Relaxed crystal structures

Sr2In3N2 (I4/mmm), relaxed in r2SCAN:
{"group": "I4/mmm", "cell": {"a": 4.265, "c": 18.659}, "sites": [["Sr", "4e", 0, 0, 0.4156], ["In", "2a", 0, 0, 0], ["In", "4e", 0, 0, 0.2191], ["N", "4c", 0, 0.5, 0]]}

Sr2In3N2 (I4/mmm), relaxed in r2SCAN:
{"group": "I4/mmm", "cell": {"a": 3.876, "c": 19.997}, "sites": [["In", "2a", 0, 0, 0], ["In", "4e", 0, 0, 0.421], ["N", "4e", 0, 0, 0.3171], ["Sr", "4e", 0, 0, 0.1899]]}

Sr2In3N2 (Immm), relaxed in r2SCAN:
{"group": "Immm", "cell": {"a": 5.353, "b": 3.527, "c": 15.787}, "sites": [["In", "2a", 0, 0, 0], ["In", "4j", 0.5, 0, 0.0973], ["N", "4i", 0, 0, 0.3142], ["Sr", "4j", 0.5, 0, 0.3065]]}

Sr2In3N2 (Pmmn), relaxed in r2SCAN:
{"group": "Pmmn", "origin": 2, "cell": {"a": 6.395, "b": 5.197, "c": 50.112}, "sites": [["Sr", "2a", 0.25, 0.25, -0.0004], ["Sr", "2b", 0.75, 0.25, 0.0538], ["Sr", "2b", 0.75, 0.25, 0.9461], ["Sr", "2a", 0.25, 0.25, 0.1094], ["Sr", "2a", 0.25, 0.25, 0.8872], ["N", "4f", 0.651, 0.25, -0.0003], ["N", "4f", 0.1515, 0.25, 0.0545], ["N", "4f", 0.1517, 0.25, 0.9445], ["N", "4f", 0.6542, 0.25, 0.1069], ["N", "4f", 0.6546, 0.25, 0.8915], ["In", "4f", 0.4978, 0.25, 0.1736], ["In", "4f", -0.0115, 0.25, 0.312], ["In", "4f", 0.4882, 0.25, 0.4495], ["In", "4f", -0.0117, 0.25, 0.587], ["In", "4f", 0.4885, 0.25, 0.7245], ["In", "2a", 0.25, 0.25, 0.2592], ["In", "2b", 0.75, 0.25, 0.3969], ["In", "2a", 0.25, 0.25, 0.5345], ["In", "2b", 0.75, 0.25, 0.672], ["In", "2a", 0.25, 0.25, 0.8136], ["Sr", "2b", 0.75, 0.25, 0.2391], ["Sr", "2a", 0.25, 0.25, 0.3765], ["Sr", "2b", 0.75, 0.25, 0.514], ["Sr", "2a", 0.25, 0.25, 0.6515], ["Sr", "2b", 0.75, 0.25, 0.7888]]}

Sr2In3N2 (P21/m), relaxed in r2SCAN:
{"group": "P2_1/m", "cell": {"a": 12.006, "b": 3.558, "c": 9.946, "beta": 132.41}, "sites": [["N", "2e", 0.6625, 0.25, 0.5538], ["In", "2e", 0.8062, 0.75, 0.7464], ["N", "2e", 0.989, 0.75, 0.7429], ["In", "2e", 0.1386, 0.25, 0.9187], ["In", "2e", 0.3712, 0.25, 0.9038], ["Sr", "2e", 0.842, 0.25, 0.4971], ["Sr", "2e", 0.5242, 0.25, 0.6811]]}

Sr2In3N2 (P2/m), relaxed in r2SCAN:
{"group": "P2/m", "cell": {"a": 5.387, "b": 3.537, "c": 77.51, "beta": 88.32}, "sites": [["In", "2m", 0.2457, 0, 0.0101], ["N", "2n", 0.2379, 0.5, 0.0285], ["Sr", "2n", 0.7375, 0.5, 0.0294], ["Sr", "2m", 0.2279, 0, 0.0522], ["N", "2m", 0.7275, 0, 0.0531], ["In", "2n", 0.7197, 0.5, 0.0715], ["In", "2n", 0.2111, 0.5, 0.0917], ["N", "2m", 0.2033, 0, 0.11], ["Sr", "2m", 0.703, 0, 0.111], ["Sr", "2n", 0.1933, 0.5, 0.1338], ["N", "2n", 0.6929, 0.5, 0.1347], ["In", "2m", 0.6851, 0, 0.1531], ["In", "2m", 0.1765, 0, 0.1733], ["N", "2n", 0.1688, 0.5, 0.1916], ["Sr", "2n", 0.6684, 0.5, 0.1926], ["Sr", "2m", 0.1587, 0, 0.2154], ["N", "2m", 0.6583, 0, 0.2163], ["In", "2n", 0.6506, 0.5, 0.2347], ["In", "2n", 0.142, 0.5, 0.2549], ["N", "2m", 0.1343, 0, 0.2732], ["Sr", "2m", 0.6339, 0, 0.2741], ["Sr", "2n", 0.1242, 0.5, 0.297], ["N", "2n", 0.6238, 0.5, 0.2979], ["In", "2m", 0.6161, 0, 0.3162], ["In", "2m", 0.1075, 0, 0.3365], ["N", "2n", 0.0996, 0.5, 0.3549], ["Sr", "2n", 0.5992, 0.5, 0.3556], ["Sr", "2m", 0.089, 0, 0.3787], ["N", "2m", 0.5893, 0, 0.3795], ["In", "2n", 0.5791, 0.5, 0.3979], ["In", "2n", 0.0737, 0.5, 0.4197], ["In", "2m", 0.5697, 0, 0.4324], ["In", "2n", 0.5525, 0.5, 0.4669], ["In", "2m", 0.0582, 0, 0.4552], ["In", "1f", 0, 0.5, 0.5], ["In", "1g", 0.5, 0, 0.5]]}

Sr2In3N2 (C2/m), relaxed in r2SCAN:
{"group": "C2/m", "cell": {"a": 18.897, "b": 5.336, "c": 7.014, "beta": 122.24}, "sites": [["N", "4i", 0.1007, 0, 0.0405], ["N", "4i", 0.3111, 0, 0.1993], ["Sr", "4i", 0.6064, 0, 0.0209], ["Sr", "4i", 0.8263, 0, 0.181], ["In", "4i", 0.0404, 0, 0.2501], ["In", "4i", 0.2364, 0, 0.3676], ["In", "4i", 0.4308, 0, 0.531]]}

Sr2In3N2 (Cmcm), relaxed in r2SCAN:
{"group": "Cmcm", "cell": {"a": 3.536, "b": 154.164, "c": 5.401}, "sites": [["In", "4c", 0, 0.0051, 0.25], ["N", "4c", 0, 0.5143, 0.25], ["Sr", "4c", 0, 0.4852, 0.25], ["Sr", "4c", 0, 0.0262, 0.25], ["N", "4c", 0, 0.9733, 0.25], ["In", "4c", 0, 0.4641, 0.25], ["In", "4c", 0, 0.5461, 0.25], ["N", "4c", 0, 0.0553, 0.25], ["Sr", "4c", 0, 0.9442, 0.25], ["Sr", "4c", 0, 0.5672, 0.25], ["N", "4c", 0, 0.4323, 0.25], ["In", "4c", 0, 0.9231, 0.25], ["In", "4c", 0, 0.0871, 0.25], ["N", "4c", 0, 0.5963, 0.25], ["Sr", "4c", 0, 0.4032, 0.25], ["Sr", "4c", 0, 0.1082, 0.25], ["N", "4c", 0, 0.8913, 0.25], ["In", "4c", 0, 0.3821, 0.25], ["In", "4c", 0, 0.6281, 0.25], ["N", "4c", 0, 0.1373, 0.25], ["Sr", "4c", 0, 0.8622, 0.25], ["Sr", "4c", 0, 0.6493, 0.25], ["N", "4c", 0, 0.3503, 0.25], ["In", "4c", 0, 0.8411, 0.25], ["In", "4c", 0, 0.1691, 0.25], ["N", "4c", 0, 0.6783, 0.25], ["Sr", "4c", 0, 0.3212, 0.25], ["Sr", "4c", 0, 0.1903, 0.25], ["N", "4c", 0, 0.8092, 0.25], ["In", "4c", 0, 0.2999, 0.25], ["In", "4c", 0, 0.7107, 0.25], ["In", "4c", 0, 0.7823, 0.25], ["In", "4c", 0, 0.228, 0.25], ["In", "4c", 0, 0.2645, 0.25], ["In", "4c", 0, 0.7464, 0.25]]}

SrIn3 (P63/mmc), no spin, relaxed in r2SCAN:
{"group": "P6_3/mmc", "cell": {"a": 7.265, "c": 5.063}, "sites": [["Sr", "2c", "1/3", "2/3", 0.25], ["In", "6h", 0.8517, 0.7034, 0.25]]}

Sr2In3N2 (C2/m), relaxed in r2SCAN:
{"group": "C2/m", "cell": {"a": 16.167, "b": 3.575, "c": 11.783, "beta": 114.89}, "sites": [["N", "4i", 0.7218, 0, 0.6213], ["In", "4i", 0.2945, 0, 0.7468], ["N", "4i", 0.4349, 0, 0.7406], ["In", "4i", 0.9897, 0, 0.8684], ["In", "4i", 0.1821, 0, 1.0227], ["Sr", "4i", 0.8588, 0, 0.5538], ["Sr", "4i", 0.6052, 0, 0.723]]}

Sr2In3N2 (Cmcm), relaxed in r2SCAN:
{"group": "Cmcm", "cell": {"a": 3.526, "b": 30.571, "c": 5.433}, "sites": [["In", "4c", 0, 0.0255, 0.25], ["N", "4c", 0, 0.5722, 0.25], ["Sr", "4c", 0, 0.4255, 0.25], ["Sr", "4c", 0, 0.1322, 0.25], ["N", "4c", 0, 0.8648, 0.25], ["In", "4c", 0, 0.3178, 0.25], ["In", "4c", 0, 0.7332, 0.25]]}

Sr2In3N2 (Immm), relaxed in r2SCAN:
{"group": "Immm", "cell": {"a": 5.399, "b": 3.534, "c": 170.598}, "sites": [["In", "2a", 0, 0, 0], ["In", "4j", 0.5, 0, 0.0103], ["In", "4j", 0.5, 0, 0.4839], ["In", "4i", 0, 0, 0.473], ["In", "4i", 0, 0, 0.0317], ["In", "4j", 0.5, 0, 0.0418], ["In", "4i", 0, 0, 0.0505], ["N", "4j", 0.5, 0, 0.4411], ["Sr", "4i", 0, 0, 0.4405], ["Sr", "4i", 0, 0, 0.0698], ["N", "4j", 0.5, 0, 0.0703], ["In", "4i", 0, 0, 0.4214], ["In", "4j", 0.5, 0, 0.4122], ["N", "4i", 0, 0, 0.0961], ["Sr", "4j", 0.5, 0, 0.0966], ["Sr", "4j", 0.5, 0, 0.3931], ["N", "4i", 0, 0, 0.3926], ["In", "4j", 0.5, 0, 0.1157], ["In", "4i", 0, 0, 0.1249], ["N", "4j", 0.5, 0, 0.3668], ["Sr", "4i", 0, 0, 0.3664], ["Sr", "4i", 0, 0, 0.144], ["N", "4j", 0.5, 0, 0.1444], ["In", "4i", 0, 0, 0.3473], ["In", "4j", 0.5, 0, 0.3381], ["N", "4i", 0, 0, 0.1703], ["Sr", "4j", 0.5, 0, 0.1707], ["Sr", "4j", 0.5, 0, 0.319], ["N", "4i", 0, 0, 0.3185], ["In", "4j", 0.5, 0, 0.1898], ["In", "4i", 0, 0, 0.199], ["N", "4j", 0.5, 0, 0.2927], ["Sr", "4i", 0, 0, 0.2922], ["Sr", "4i", 0, 0, 0.2181], ["N", "4j", 0.5, 0, 0.2185], ["In", "4i", 0, 0, 0.2731], ["In", "4j", 0.5, 0, 0.2639], ["N", "4i", 0, 0, 0.2444], ["Sr", "4j", 0.5, 0, 0.2448]]}

Sr2In3N2 (P21/m), relaxed in r2SCAN:
{"group": "P2_1/m", "cell": {"a": 34.684, "b": 5.386, "c": 6.622, "beta": 107.46}, "sites": [["N", "2e", 0.6224, 0.25, 0.0837], ["N", "2e", 0.7254, 0.25, 0.1069], ["N", "2e", 0.828, 0.25, 0.1236], ["N", "2e", 0.9307, 0.25, 0.1406], ["N", "2e", 0.0335, 0.25, 0.1576], ["N", "2e", 0.1362, 0.25, 0.1745], ["N", "2e", 0.239, 0.25, 0.1929], ["N", "2e", 0.3412, 0.25, 0.2063], ["Sr", "2e", 0.6582, 0.25, 0.8014], ["Sr", "2e", 0.7615, 0.25, 0.8226], ["Sr", "2e", 0.8643, 0.25, 0.8392], ["Sr", "2e", 0.9671, 0.25, 0.8562], ["Sr", "2e", 0.0699, 0.25, 0.8733], ["Sr", "2e", 0.1728, 0.25, 0.8907], ["Sr", "2e", 0.2759, 0.25, 0.9077], ["Sr", "2e", 0.383, 0.25, 0.9337], ["In", "2e", 0.6856, 0.25, 0.3216], ["In", "2e", 0.7882, 0.25, 0.3413], ["In", "2e", 0.8909, 0.25, 0.358], ["In", "2e", 0.9937, 0.25, 0.3751], ["In", "2e", 0.0965, 0.25, 0.3922], ["In", "2e", 0.1992, 0.25, 0.4096], ["In", "2e", 0.3021, 0.25, 0.4283], ["In", "2e", 0.4021, 0.25, 0.4531], ["In", "2e", 0.4845, 0.25, 0.3398], ["In", "2e", 0.4821, 0.25, 0.8673], ["In", "2e", 0.5809, 0.25, 0.2879], ["In", "2e", 0.5621, 0.25, 0.76]]}

Sr2In3N2 (P21/m), relaxed in r2SCAN:
{"group": "P2_1/m", "cell": {"a": 8.822, "b": 3.701, "c": 9.486, "beta": 91.22}, "sites": [["Sr", "2e", 0.1599, 0.25, 0.4282], ["Sr", "2e", 0.7955, 0.25, 0.2302], ["In", "2e", 0.4832, 0.25, 0.6296], ["In", "2e", 0.5847, 0.25, 0.9108], ["In", "2e", 0.9158, 0.25, 0.8906], ["N", "2e", 0.0241, 0.25, 0.6852], ["N", "2e", 0.6467, 0.25, 0.4571]]}
